Relaxed point defects in CuTh2Nb3O12 (C2/c)

Each is one defect in a periodic cell, named by the atoms that it adds and removes. Nearby atoms may have rearranged, and its site needn't be the most stable one. Unless it was free, the lattice is the bulk crystal's, which may come from another functional.

Th in place of one O atom (Cu6Nb18O71Th13, charge +3, atomic moments summing to 0.9 μB), loosely relaxed in r2SCAN:
108
Lattice="0 11.2424 0 2.7814 0 -11.7024 -10.7208 5.6212 -0.1105" pbc="T T T"
O -3.768 8.058 -11.176
O -0.155 2.415 -11.137
O -7.366 13.69 -11.145
O -6.997 11.061 -10.981
O -3.398 5.411 -10.938
Nb 2.007 6.74 -10.896
Nb -5.195 6.809 -10.914
O 0.306 10.976 -10.867
Nb -1.615 12.464 -10.868
Th -1.712 7.069 -10.784
Th 2.008 1.577 -10.695
O -3.532 10.936 -10.658
Th -5.207 12.738 -10.692
O -7.216 5.312 -10.625
O 0.075 5.265 -10.646
O -6.594 8.058 -10.643
O 0.515 8.054 -10.51
O -3.04 13.618 -10.53
O -1.887 9.032 -9.234
O -5.349 14.617 -9.204
O 1.704 3.288 -9.115
O -5.23 6.145 -9.08
O 2.015 6.125 -9.005
O -1.41 11.702 -9.047
Cu -6.877 9.1 -8.917
Cu -3.275 3.567 -8.815
Nb 0.289 4.464 -8.795
Cu 0.301 7.153 -8.791
Th 0.265 9.912 -8.812
Nb -3.393 10.198 -8.816
Nb -6.758 15.815 -8.834
O -1.415 6.13 -8.59
O -4.876 11.785 -8.588
O -1.181 3.346 -8.505
O -4.734 8.975 -8.526
O -8.281 14.698 -8.463
O -7.098 7.988 -7.274
O 0.077 8.051 -7.081
O -3.489 13.677 -7.051
O -6.616 5.312 -7
O 0.546 5.261 -6.964
Th -4.962 7.129 -6.968
O -2.97 10.909 -7.02
Th -1.335 1.591 -6.902
Nb -8.483 6.741 -6.904
Th -8.402 12.694 -6.905
O 0.318 10.945 -6.774
O -3.151 5.439 -6.708
Nb -1.419 6.758 -6.692
O -6.694 11.062 -6.736
Nb -4.897 12.459 -6.74
O -2.779 8.068 -6.536
O -6.342 13.711 -6.539
O 0.742 2.42 -6.403
O -5.14 8.895 -5.327
O -8.757 14.448 -5.317
O -1.599 3.273 -5.21
O -8.442 5.817 -5.11
O -4.693 11.562 -5.06
Nb -3.07 4.478 -4.999
O -1.17 5.93 -5.021
Nb -6.571 10.135 -5.027
Nb 0.569 10.148 -4.941
Th 0.571 4.145 -4.793
Th -6.666 4.225 -4.816
O -4.97 6.026 -4.824
O -7.97 8.921 -4.761
Th -2.988 9.815 -4.841
O -8.482 11.624 -4.839
O -1.297 11.64 -4.798
O -4.497 3.309 -4.685
O -0.852 8.901 -4.651
O 0.369 2.31 -3.251
O -3.269 7.957 -3.334
O -6.818 13.568 -3.329
O -3.029 5.169 -3.212
O -6.546 10.801 -3.218
O 0.489 10.752 -3.108
Nb -4.673 6.776 -2.998
Cu -8.211 7.788 -3.047
Nb -8.231 12.39 -2.987
Cu -4.658 13.38 -2.971
Nb -1.062 1.147 -2.947
Cu -1.053 7.77 -2.949
O -9.87 10.781 -2.8
O -6.355 5.162 -2.722
O -2.735 10.779 -2.749
O -2.507 2.309 -2.604
O -6.087 7.948 -2.628
O -9.638 13.567 -2.624
O -8.416 8.928 -1.308
O -4.875 3.274 -1.217
O -4.395 6.003 -1.151
O -1.314 8.89 -1.221
Th -2.713 4.178 -1.138
Th -6.277 9.848 -1.143
O -7.973 11.634 -1.145
O -0.862 11.641 -1.084
Th -9.882 15.443 -1.15
Nb -9.832 10.117 -1.011
Nb -2.702 10.121 -0.969
Nb -6.306 4.467 -0.939
O -8.208 5.899 -0.876
O -0.995 5.94 -0.891
O -4.512 11.547 -0.841
O -4.151 8.898 -0.67
O -7.753 14.492 -0.658
O -0.578 3.281 -0.642

Th in place of one O atom (Cu6Nb18O71Th13, charge +5, atomic moments summing to 0.9 μB), loosely relaxed in r2SCAN:
108
Lattice="0 11.2424 0 2.7814 0 -11.7024 -10.7208 5.6212 -0.1105" pbc="T T T"
O -7.386 13.72 -11.218
O -0.285 2.394 -11.128
O -3.834 8.027 -11.109
O -3.425 5.388 -10.954
O -6.956 11.069 -11.024
Nb -5.325 6.843 -10.892
Nb 1.894 6.84 -10.856
O 0.103 10.98 -10.913
Nb -1.722 12.424 -10.769
O -7.176 5.326 -10.686
Th -5.252 12.832 -10.705
O -3.1 13.622 -10.665
Th 1.849 1.5 -10.572
O 0.035 5.299 -10.608
Th -1.681 7.097 -10.638
O -6.726 8.027 -10.6
O 0.453 8.05 -10.585
O -3.619 10.907 -10.636
O -5.47 14.664 -9.186
O 1.824 3.445 -9.112
O -5.244 6.183 -9.085
O -1.983 8.922 -9.118
O 1.958 6.213 -9.031
O -1.708 11.698 -9.006
Nb -6.942 15.815 -8.853
Nb 0.36 4.575 -8.754
Cu 0.321 9.079 -8.826
Cu -6.91 9.268 -8.82
Nb -3.365 10.135 -8.808
O -8.573 6.169 -8.589
O -1.242 6.163 -8.556
O -5.037 11.799 -8.63
O -0.913 3.254 -8.484
O -4.87 9.039 -8.493
O -8.3 14.604 -8.514
Cu -3.954 4.148 -8.167
O -3.511 13.62 -7.094
O -6.669 5.318 -6.999
Th -4.976 7.192 -7.028
O -7.124 8.034 -6.967
O 0.127 8.069 -7.032
O -3.154 10.908 -6.969
Th -8.444 12.684 -7.026
Th -1.295 12.761 -7.033
O 0.624 5.295 -6.894
O -3.175 5.447 -6.945
Nb -8.488 6.77 -6.757
Nb -1.325 6.906 -6.79
Nb -4.902 12.382 -6.836
O -6.735 10.956 -6.681
O 0.344 10.995 -6.595
O -2.831 8.077 -6.523
O -6.322 13.654 -6.518
O 0.819 2.391 -6.329
O -1.564 3.398 -5.468
O -8.696 14.442 -5.331
O -5.174 8.861 -5.217
Nb -3.033 4.697 -5.148
O -1.294 5.965 -5.084
O -8.347 5.832 -5.024
O -4.858 5.891 -4.954
Nb 0.584 10.031 -4.988
Nb -6.61 10.091 -4.967
O -4.786 11.556 -4.986
Th -6.584 4.179 -4.921
Th -3.036 9.788 -4.832
O -8.448 11.554 -4.794
Th 0.543 4.186 -4.75
O -0.917 8.925 -4.661
O -1.588 11.791 -4.745
Cu -2.783 2.111 -4.559
O -4.406 3.258 -4.553
O -7.954 8.838 -4.418
Cu -7.439 7.214 -3.507
O -6.919 13.574 -3.407
O 0.121 2.461 -3.207
O -2.913 5.122 -3.153
O -3.341 8.028 -3.233
O 0.395 10.825 -3.187
Nb -4.341 6.494 -3.063
O -6.352 10.778 -3.123
Nb -8.441 12.392 -2.974
Nb -1.025 1.099 -2.855
Cu -1.121 7.846 -2.922
O -6.38 5.697 -2.832
O -9.902 10.856 -2.764
Th -4.848 12.722 -2.827
O -2.983 10.859 -2.666
O -9.756 13.654 -2.73
O -2.608 2.271 -2.452
O -5.031 3.433 -1.501
O -1.371 8.946 -1.242
O -8.518 8.986 -1.219
O -7.902 11.777 -1.203
O -4.437 6.022 -1.105
Th -9.935 15.497 -1.134
Th -2.789 4.197 -0.982
Nb -6.421 4.723 -0.979
Th -6.466 9.791 -0.967
O -0.846 11.654 -1.033
O -8.195 5.946 -0.935
Nb -2.834 10.05 -0.868
Nb -9.997 10.108 -0.94
O -1.051 5.911 -0.848
O -4.74 11.562 -0.837
O -7.766 14.614 -0.765
O -4.325 8.868 -0.667
O -0.691 3.255 -0.548

Th in place of one O atom (Cu6Nb18O71Th13, charge -1, atomic moments summing to 0.9 μB), loosely relaxed in r2SCAN:
108
Lattice="0 11.2424 0 2.7814 0 -11.7024 -10.7208 5.6212 -0.1105" pbc="T T T"
O -0.079 2.316 -11.333
O -2.938 13.344 -11.344
O -3.699 7.835 -11.144
O -7.141 13.795 -11.061
O -6.9 11.203 -10.882
Nb -1.281 12.142 -10.938
O -3.316 5.182 -10.795
Nb -5.163 6.629 -10.826
O -6.947 5.266 -10.676
Nb 2.073 7.012 -10.738
O -3.725 10.666 -10.665
Th 2.091 1.521 -10.646
O -0.014 5.165 -10.605
Th -1.558 7.021 -10.575
O -6.464 7.959 -10.597
O 0.481 10.927 -10.572
Th -5.073 12.747 -10.612
O 0.513 7.983 -10.255
Cu -3.145 3.848 -9.189
O -5.218 14.632 -9.175
O 1.799 3.323 -9.093
O -2.03 8.845 -9.091
O -1.855 11.714 -9.105
O -5.141 6.087 -8.971
O 1.951 6.12 -9.005
Cu -6.836 9.205 -8.881
Nb 0.334 4.473 -8.785
Cu 0.462 9.481 -8.772
Nb -3.364 10.106 -8.805
Nb -6.737 15.721 -8.826
O -8.368 6.061 -8.667
O -1.124 3.28 -8.601
O -1.363 6.045 -8.506
O -4.95 11.774 -8.543
O -8.108 14.491 -8.529
O -4.848 8.995 -8.421
O 0.091 7.951 -7.152
O -6.582 5.22 -6.979
O 0.603 5.177 -6.969
O -7.124 7.965 -7.048
Th -8.502 12.633 -7.006
Th -1.403 12.668 -7.042
O -3.499 13.592 -7.045
Nb -8.526 6.738 -6.876
Th -4.971 7.125 -6.931
O -3.061 10.867 -6.938
O 0.34 10.939 -6.869
O -3.252 5.392 -6.794
Nb -1.382 6.861 -6.764
O -6.749 10.991 -6.674
Nb -4.923 12.423 -6.71
O 0.736 2.348 -6.554
O -2.86 8.044 -6.48
O -6.384 13.636 -6.522
O -8.852 14.499 -5.484
O -1.646 3.208 -5.348
O -8.433 5.865 -5.163
O -5.179 8.883 -5.232
Nb -3.033 4.497 -5.142
O -1.245 5.844 -5.142
Nb 0.445 10.108 -5.073
Nb -6.644 10.087 -4.971
O -4.753 11.556 -4.984
Th -6.742 4.145 -4.856
O -8.658 11.469 -4.866
O -4.517 3.308 -4.757
Th 0.49 4.052 -4.839
O -4.906 6.009 -4.826
O -0.953 8.89 -4.83
Th -3.056 9.839 -4.761
O -1.338 11.607 -4.839
O -8.027 8.861 -4.675
O -7.318 13.493 -3.59
O 0.409 2.136 -3.39
O -3.007 5.096 -3.246
O -3.223 7.919 -3.246
O 0.539 10.644 -3.204
O -6.483 10.715 -3.143
Nb -4.638 6.694 -2.986
Cu -8.319 7.597 -3.013
Nb -8.911 12.149 -2.976
Nb -1.053 1.049 -2.919
Cu -4.42 3.593 -2.819
O 0.376 4.964 -2.751
O -6.41 5.239 -2.829
O -6.047 7.88 -2.651
O -2.518 10.707 -2.653
O -10.095 13.499 -2.652
Cu -1.371 7.863 -2.639
O -2.297 2.392 -2.546
Th -5.971 12.822 -1.995
O -8.473 8.937 -1.412
O -7.887 11.616 -1.16
Th -9.824 15.423 -1.161
Th -2.397 4.279 -1.051
O -4.389 5.995 -1.112
Nb -6.19 4.586 -0.995
Th -6.317 9.502 -1.036
O -4.582 11.284 -1.037
O -0.676 11.694 -1.044
O -8.074 5.859 -0.899
Nb -9.684 10.335 -0.949
O -7.679 14.401 -0.933
O -1.213 8.945 -0.843
O -0.973 6.111 -0.708
Nb -2.779 10.163 -0.732
O -4.112 8.794 -0.455
O -0.457 3.395 -0.429

Th in place of one Cu atom (Cu5Nb18O72Th13, charge +3), relaxed in r2SCAN:
108
Lattice="0 11.2424 0 2.7814 0 -11.7024 -10.7208 5.6212 -0.1105" pbc="T T T"
O -3.752 8.011 -11.168
O -0.153 2.363 -11.137
O -7.345 13.654 -11.144
O -6.962 11.017 -10.961
O -3.391 5.36 -10.924
Nb -5.181 6.768 -10.937
O 0.322 10.904 -10.863
Nb 1.962 6.766 -10.832
Nb -1.598 12.4 -10.848
Th 2.001 1.536 -10.686
O -7.117 5.245 -10.682
Th -1.661 7.018 -10.695
Th -5.201 12.678 -10.721
O 0.031 5.249 -10.648
O -6.597 7.988 -10.623
O -3.524 10.87 -10.649
O -3.024 13.55 -10.494
O 0.502 7.999 -10.425
O -1.897 8.957 -9.192
O -5.35 14.554 -9.178
O 1.719 3.329 -9.13
O -5.221 6.1 -9.091
O 1.946 6.103 -9.018
O -1.386 11.639 -9.025
Cu -6.904 9.144 -8.895
Nb -6.718 15.751 -8.886
Cu -3.231 3.509 -8.807
Nb 0.297 4.518 -8.795
Th 0.3 9.756 -8.796
Nb -3.407 10.128 -8.816
O 1.985 0.395 -8.566
O -1.351 6.103 -8.573
O -4.899 11.724 -8.61
O -1.125 3.329 -8.464
O -4.779 8.936 -8.525
O -8.225 14.576 -8.511
O -7.1 7.928 -7.211
O 0.096 7.998 -7.164
O -6.6 5.249 -7.054
O -3.524 13.608 -7.077
Th -4.922 7.057 -6.981
O -3.005 10.864 -7.021
Th -8.462 12.639 -7.007
O 0.567 5.248 -6.944
Nb -8.523 6.776 -6.852
Th -1.401 12.776 -6.905
Nb -1.363 6.765 -6.759
O -6.73 10.983 -6.778
Nb -4.941 12.389 -6.763
O -3.163 5.395 -6.739
O 0.278 10.9 -6.726
O -2.777 8.032 -6.559
O 0.752 2.361 -6.455
O -6.368 13.634 -6.536
O -5.172 8.841 -5.338
O -8.763 14.455 -5.344
O -1.6 3.248 -5.241
O -8.388 5.865 -5.178
O -1.18 5.905 -5.058
Nb -6.609 10.081 -5.053
O -4.742 11.498 -5.076
Nb -3.057 4.482 -5.019
Th -6.632 4.161 -4.854
Nb 0.515 10.047 -4.936
O -8.491 11.597 -4.859
Th 0.539 4.167 -4.765
O -4.952 5.984 -4.838
O -8.027 8.871 -4.786
Th -3.046 9.768 -4.828
O -1.346 11.594 -4.786
O -4.472 3.282 -4.707
O -0.892 8.838 -4.668
O -6.813 13.531 -3.353
O 0.336 2.278 -3.28
O -3.268 7.906 -3.331
O -3.011 5.139 -3.21
O -6.578 10.735 -3.238
O 0.563 10.722 -3.154
Nb -4.683 6.725 -2.987
Cu -8.236 7.776 -3.024
Nb -8.223 12.347 -3.012
Cu -4.657 13.385 -2.974
Nb -1.09 1.112 -2.945
Cu -1.1 7.669 -2.931
O -6.323 5.112 -2.761
O -9.891 10.76 -2.79
O -2.745 10.721 -2.735
O -9.637 13.527 -2.662
O -2.516 2.277 -2.604
O -6.091 7.91 -2.641
O -8.43 8.905 -1.288
O -4.874 3.249 -1.213
O -1.291 8.841 -1.209
O -7.953 11.606 -1.162
Th -9.855 15.391 -1.171
Th -2.72 4.168 -1.124
O -4.411 5.976 -1.14
Th -6.269 9.784 -1.144
O -0.836 11.596 -1.103
Nb -9.845 10.106 -0.981
Nb -2.698 10.053 -0.951
Nb -6.292 4.458 -0.945
O -8.158 5.876 -0.921
O -1.002 5.909 -0.832
O -4.513 11.489 -0.821
O -4.139 8.838 -0.651
O -7.731 14.464 -0.66
O -0.582 3.253 -0.645

Th in place of one Nb atom (Cu6Nb17O72Th13, charge -1), loosely relaxed in r2SCAN:
108
Lattice="0 11.2424 0 2.7814 0 -11.7024 -10.7208 5.6212 -0.1105" pbc="T T T"
O -3.73 7.956 -11.251
O -7.328 13.645 -11.213
Nb -5.143 6.689 -10.977
O -6.95 10.982 -10.971
O -0.101 2.54 -10.867
O -3.329 5.313 -10.94
Nb 1.921 6.798 -10.854
O -6.515 7.932 -10.856
O 0.276 11.057 -10.882
O 0.078 5.429 -10.808
Nb -1.549 12.477 -10.813
Th 2.071 1.443 -10.65
O -7.026 5.225 -10.737
Th -1.616 7.097 -10.683
O -3.721 10.759 -10.676
Th -5.229 12.674 -10.705
O -3.08 13.51 -10.658
O 0.542 8.076 -10.525
O 2.129 3.143 -9.185
O -1.965 8.911 -9.18
O -5.31 14.594 -9.204
O -5.18 6.148 -9.112
O -1.71 11.654 -9.08
O 1.989 6.149 -9.036
Cu -6.702 9.158 -8.925
Nb -6.769 15.743 -8.855
Cu -3.419 3.542 -8.776
Th 0.3 4.298 -8.796
Cu 0.298 9.092 -8.796
Nb -3.35 10.121 -8.849
O -8.415 6.031 -8.623
O -1.39 6.15 -8.555
O -4.942 11.768 -8.589
O -4.812 8.973 -8.503
O -8.152 14.53 -8.526
O -1.531 3.144 -8.41
O 0.057 8.075 -7.069
O -6.4 5.139 -7.028
Th -4.89 7.052 -6.998
O -7.041 7.887 -7.048
O -3.095 10.847 -6.966
Th -8.506 12.719 -7.022
Nb -8.574 6.855 -6.892
Th -1.469 12.688 -6.944
O 0.521 5.43 -6.784
O -6.794 10.936 -6.762
O -3.606 13.553 -6.847
O 0.702 2.541 -6.725
O -3.172 5.361 -6.731
Nb -1.323 6.798 -6.737
O 0.321 11.054 -6.712
Nb -4.98 12.312 -6.726
O -2.792 8.027 -6.491
O -6.392 13.58 -6.453
O -8.755 14.493 -5.355
O -5.19 8.814 -5.287
O -1.602 3.243 -5.221
O -8.358 5.908 -5.231
Nb -6.638 10.044 -5.062
Nb -3.049 4.481 -5.021
O -1.271 5.92 -4.989
Nb 0.514 10.1 -5.034
O -4.818 11.423 -5.008
Th -6.617 4.177 -4.871
Th 0.49 4.241 -4.767
O -4.94 6.005 -4.833
O -8.116 8.88 -4.813
Th -3.067 9.76 -4.785
O -8.492 11.634 -4.848
O -1.422 11.598 -4.765
O -0.897 8.897 -4.665
O -4.487 3.324 -4.614
O 0.313 2.282 -3.33
O -3.266 7.912 -3.303
O -6.802 13.526 -3.345
O -3.017 5.145 -3.191
O -6.645 10.699 -3.234
O 0.592 10.748 -3.221
Cu -8.26 7.781 -3.062
Nb -4.691 6.724 -2.985
Nb -8.216 12.348 -3.015
Nb -1.092 1.105 -2.946
Cu -1.101 7.724 -2.942
Cu -4.641 13.395 -2.938
O -6.259 5.077 -2.766
O -9.887 10.766 -2.81
O -6.105 7.902 -2.653
O -2.773 10.745 -2.671
O -9.642 13.533 -2.696
O -2.499 2.279 -2.554
O -8.416 8.947 -1.383
O -4.785 3.257 -1.187
O -4.412 6.011 -1.152
O -1.286 8.896 -1.222
O -7.965 11.624 -1.168
Th -9.835 15.382 -1.215
Th -2.675 4.242 -1.124
Th -6.281 9.796 -1.127
O -0.761 11.597 -1.126
O -8.083 5.801 -0.992
Nb -9.855 10.104 -0.979
Nb -6.264 4.42 -0.937
O -0.912 5.924 -0.902
Nb -2.698 10.101 -0.857
O -4.543 11.531 -0.772
O -0.582 3.246 -0.666
O -7.713 14.434 -0.713
O -4.147 8.872 -0.644

Nb in place of one O atom (Cu6Nb19O71Th12, charge +1), loosely relaxed in r2SCAN:
108
Lattice="0 11.2424 0 2.7814 0 -11.7024 -10.7208 5.6212 -0.1105" pbc="T T T"
O -7.323 13.666 -11.183
O -0.196 2.489 -11.097
O -3.743 8.086 -11.149
O 0.106 11.098 -11.003
Nb -1.654 12.515 -10.959
O -3.368 5.456 -10.913
Nb -5.196 6.846 -10.929
O -6.927 11.022 -10.927
Nb 1.961 6.789 -10.831
Th 1.911 1.448 -10.679
O -7.148 5.233 -10.72
O 0.075 5.293 -10.675
Th -1.598 7.152 -10.716
O -3.553 10.922 -10.75
Th -5.192 12.76 -10.713
O -6.661 7.981 -10.599
O 0.552 8.005 -10.505
O -3.071 13.672 -10.473
O -1.812 8.97 -9.185
O -1.624 11.743 -9.178
O -5.393 14.606 -9.157
O 1.713 3.307 -9.133
O -5.232 6.136 -9.128
O 1.954 6.1 -9.01
Cu -6.844 9.092 -8.897
Nb -3.261 10.13 -8.913
Nb -6.849 15.753 -8.884
Cu -3.181 3.801 -8.772
Nb 0.314 4.501 -8.846
O -8.519 6.119 -8.667
Cu 0.33 9.085 -8.735
O -1.35 6.098 -8.64
O -4.786 11.838 -8.607
O -4.673 8.966 -8.523
O -8.246 14.547 -8.505
O -1.135 3.351 -8.426
O -7.036 7.97 -7.171
O -2.923 10.79 -7.075
Th -1.226 12.563 -7.135
O 0.573 5.2 -6.982
O -6.597 5.263 -7.04
Th -4.889 7.04 -7.049
O 0.083 7.882 -7.03
Th -8.465 12.663 -7.038
O -3.225 5.207 -6.891
Nb -1.324 6.639 -6.813
Nb -8.438 6.743 -6.849
O 0.434 10.86 -6.783
Nb -4.899 12.412 -6.786
O -6.621 11.047 -6.719
O -3.329 13.549 -6.617
O 0.785 2.315 -6.463
O -2.748 7.879 -6.495
O -6.299 13.657 -6.541
O -5.102 8.882 -5.357
O -8.714 14.385 -5.338
O -1.233 5.614 -5.132
O -8.369 5.811 -5.146
Nb -6.59 10.027 -5.064
Nb 0.592 10.016 -5.051
Nb -3.078 4.534 -5.021
O -4.492 11.627 -5.05
O -4.977 6.034 -4.861
O -7.998 8.846 -4.857
Th -2.949 9.701 -4.893
O -8.572 11.539 -4.899
O -1.375 11.61 -4.935
Th 0.551 4.071 -4.793
Th -6.592 4.162 -4.819
O -0.838 8.825 -4.665
O -4.578 3.313 -4.385
Nb -2.956 13.16 -4.407
O 0.591 2.248 -3.327
O -3.274 7.969 -3.301
O -6.552 10.754 -3.308
O -6.952 13.524 -3.34
O -3.041 5.25 -3.211
O 0.566 10.679 -3.208
Nb -0.849 1.068 -3.039
Nb -4.68 6.757 -3.006
Cu -8.158 7.658 -2.956
Nb -8.382 12.309 -3.044
Cu -1.118 7.758 -2.9
O -9.892 10.681 -2.82
O -2.732 10.84 -2.821
O -6.326 5.168 -2.739
O -6.138 7.926 -2.675
O -9.755 13.499 -2.67
O -2.357 2.41 -2.539
Cu -5.439 12.861 -2.327
Th -2.705 4.232 -1.154
O -8.438 8.919 -1.201
O -1.325 8.929 -1.205
Th -6.308 9.805 -1.164
O -8.033 11.623 -1.202
Th -9.879 15.432 -1.16
O -4.876 3.346 -1.136
O -4.413 6.072 -1.145
O -0.823 11.589 -1.083
Nb -2.701 10.191 -1.004
O -4.641 11.674 -1.024
Nb -6.301 4.552 -0.908
O -8.16 5.94 -0.919
O -0.942 5.933 -0.861
Nb -9.867 10.118 -0.934
O -4.172 8.976 -0.679
O -7.733 14.528 -0.669
O -0.582 3.273 -0.583

Nb in place of one O atom (Cu6Nb19O71Th12, charge +3), loosely relaxed in r2SCAN:
108
Lattice="0 11.2424 0 2.7814 0 -11.7024 -10.7208 5.6212 -0.1105" pbc="T T T"
O -0.29 2.379 -11.176
O -3.078 13.504 -11.177
O -7.296 13.573 -11.182
O -3.802 7.995 -11.11
O -6.868 10.899 -10.968
O 0.053 10.975 -10.952
O -3.408 5.377 -10.872
Nb -5.267 6.791 -10.858
Nb -1.627 12.293 -10.872
Nb 1.939 6.756 -10.812
O -7.101 5.244 -10.693
Th 1.871 1.388 -10.596
O -0.016 5.244 -10.623
Th -1.663 7.057 -10.614
O -6.711 7.99 -10.614
O -3.47 10.848 -10.62
Th -5.21 12.675 -10.586
O 0.52 7.955 -10.509
O -5.29 14.669 -9.222
O 1.575 3.263 -9.148
O -5.224 6.184 -9.064
O -1.809 8.986 -9.15
O 1.988 6.07 -9.029
O -1.703 11.863 -9.015
Cu -7.015 9.087 -8.897
Nb 0.216 4.514 -8.768
Cu 0.284 9.058 -8.77
Nb -3.241 10.134 -8.762
Nb -6.814 15.757 -8.842
Cu -3.354 3.805 -8.63
O -8.491 6.082 -8.628
O -4.892 11.736 -8.559
O -8.178 14.525 -8.555
O -1.278 3.424 -8.459
O -1.333 6.168 -8.546
O -4.652 8.955 -8.482
O -7.091 8.023 -7.164
O 0.133 7.973 -7.067
O -3.486 13.613 -7.052
O -6.559 5.293 -7.018
Th -4.924 7.164 -6.97
Th -8.45 12.679 -7.014
O 0.549 5.253 -6.935
O -3.001 10.895 -6.919
Th -1.346 12.757 -6.908
O -3.152 5.401 -6.763
Nb -8.501 6.808 -6.823
Nb -1.314 6.819 -6.716
O -6.664 11.031 -6.681
O 0.377 11.047 -6.688
Nb -4.901 12.423 -6.746
O -6.326 13.678 -6.588
O -2.771 8.049 -6.493
O 0.787 2.443 -6.449
O -8.728 14.519 -5.391
O -5.154 8.942 -5.264
O -1.587 3.278 -5.236
O -8.343 5.931 -5.11
Nb -3 4.556 -5.029
O -1.181 5.932 -4.989
Nb 0.574 10.133 -5.002
Nb -6.605 10.173 -4.957
Th -6.59 4.215 -4.895
O -8.498 11.571 -4.874
O -4.696 11.627 -4.942
Th 0.557 4.184 -4.765
O -4.838 6.074 -4.824
Th -3.001 9.769 -4.807
O -4.43 3.367 -4.746
O -7.99 8.92 -4.683
O -0.853 8.931 -4.744
O -1.369 11.66 -4.731
Cu -3.943 12.85 -3.651
O -6.879 13.582 -3.553
O -3.139 7.885 -3.266
O 0.281 2.334 -3.215
O -3.002 5.116 -3.144
O 0.533 10.762 -3.138
O -6.547 10.883 -3.136
Nb -4.585 6.716 -2.98
Cu -1.086 7.666 -3.027
Cu -8.079 7.779 -3.025
Nb -8.409 12.316 -2.964
Nb -1.026 1.074 -2.894
O -6.301 5.253 -2.823
O -9.798 10.709 -2.686
O -2.75 10.688 -2.675
O -9.802 13.534 -2.689
O -5.989 7.924 -2.615
O -2.558 2.236 -2.521
Nb -6.189 13.07 -1.721
O -8.454 8.816 -1.275
Th -9.87 15.363 -1.164
Th -2.697 4.15 -1.076
O -4.486 5.796 -1.107
O -1.279 8.784 -1.15
Th -6.326 9.702 -1.08
O -0.83 11.523 -1.051
Nb -6.384 4.728 -0.989
O -4.77 11.593 -1.022
O -7.781 11.732 -1.041
O -7.674 14.418 -0.968
O -8.16 5.818 -0.901
Nb -9.925 9.95 -0.889
Nb -2.689 9.965 -0.927
O -0.989 5.742 -0.781
O -0.661 3.108 -0.612
O -4.184 8.811 -0.634

Nb in place of one O atom (Cu6Nb19O71Th12, charge +5), loosely relaxed in r2SCAN:
108
Lattice="0 11.2424 0 2.7814 0 -11.7024 -10.7208 5.6212 -0.1105" pbc="T T T"
O -0.213 2.451 -11.154
O 0.188 11.065 -11.169
O -7.333 13.688 -11.246
O -3.748 8.023 -11.125
O -6.961 11.063 -11.017
Nb -1.626 12.406 -11.021
O -3.266 5.336 -10.859
Nb -5.228 6.84 -10.863
Nb 1.937 6.829 -10.889
O -3.493 10.874 -10.788
Th -5.192 12.737 -10.786
O 0.134 5.333 -10.712
Th -1.603 7.166 -10.692
Th 1.882 1.488 -10.582
O -7.275 5.255 -10.591
O -6.692 7.959 -10.56
O 0.543 8.038 -10.565
O -3.027 13.589 -10.627
Cu -2.512 4.083 -9.564
O -1.55 11.69 -9.226
O -5.596 14.471 -9.215
O 1.77 3.368 -9.106
O -5.2 6.057 -9.118
O 1.959 6.155 -9.058
O -1.764 8.971 -9.123
Cu -6.826 9.196 -8.915
Nb -3.249 10.119 -8.943
Nb 0.377 4.563 -8.843
Nb -6.876 15.706 -8.838
Cu 0.329 9.085 -8.74
O -4.752 11.847 -8.704
O -1.196 6.209 -8.563
O -4.68 8.958 -8.602
O -1.091 3.382 -8.441
O -8.389 14.635 -8.41
O 1.741 0.565 -8.319
O -6.999 8.007 -7.232
Th -1.268 12.557 -7.194
Th -4.862 7.107 -7.091
O -3.065 10.853 -7.095
Th -8.359 12.621 -7.073
O 0.665 5.208 -6.975
O -6.617 5.347 -7.042
Nb -4.855 12.376 -6.877
O -3.162 5.437 -6.802
Nb -8.424 6.842 -6.769
O -6.507 11.022 -6.752
Nb -1.276 6.659 -6.739
O 0.172 7.917 -6.678
O -3.31 13.498 -6.563
O -6.215 13.674 -6.593
O -2.647 7.967 -6.484
O 0.671 2.252 -6.335
O -0.508 10.468 -6.202
O -5.02 8.934 -5.428
O -8.605 5.555 -5.329
O -8.568 14.138 -5.26
O -1.196 5.439 -5.14
Nb -6.572 9.971 -5.098
Nb -3.125 4.828 -4.965
Nb 0.475 9.478 -4.986
O -4.468 11.7 -4.999
Th -6.699 4.212 -4.885
O -4.941 6.049 -4.853
O -7.951 8.698 -4.929
Th -2.859 9.717 -4.919
O -8.424 11.417 -4.936
Th 0.671 4.088 -4.805
O -1.626 12.321 -4.806
O -4.532 3.463 -4.478
O -0.951 8.468 -4.254
Nb -3.304 13.235 -4.266
O -6.746 13.455 -3.431
O 0.322 10.638 -3.319
O -6.5 10.657 -3.342
O 0.581 2.275 -3.242
O -2.991 5.472 -3.17
O -3.573 8.23 -3.233
Nb -8.242 12.325 -3.111
Nb -4.763 6.833 -2.977
Nb -0.725 0.997 -2.891
Cu -8.24 7.65 -2.915
O -9.868 10.76 -2.867
O -6.409 5.148 -2.788
O -2.555 10.908 -2.842
O -6.306 7.869 -2.67
O -9.52 13.611 -2.711
O -2.336 2.385 -2.632
Cu -0.935 7.362 -2.564
Cu -5.365 12.804 -2.34
O -4.846 3.356 -1.286
O -7.959 11.62 -1.28
O -8.507 8.908 -1.163
O -1.278 9 -1.231
Th -6.366 9.738 -1.172
O -0.527 0.539 -1.063
Th -2.723 4.272 -1.124
O -4.5 6.076 -1.15
Nb -2.784 10.074 -1.073
O -4.609 11.563 -1.108
Th -9.831 15.417 -1.113
Nb -6.281 4.543 -0.953
O -0.983 6.048 -1.002
Nb -9.896 10.148 -0.998
O -8.134 5.877 -0.822
O -4.235 8.896 -0.661
O -7.69 14.506 -0.705
O -0.64 3.354 -0.568
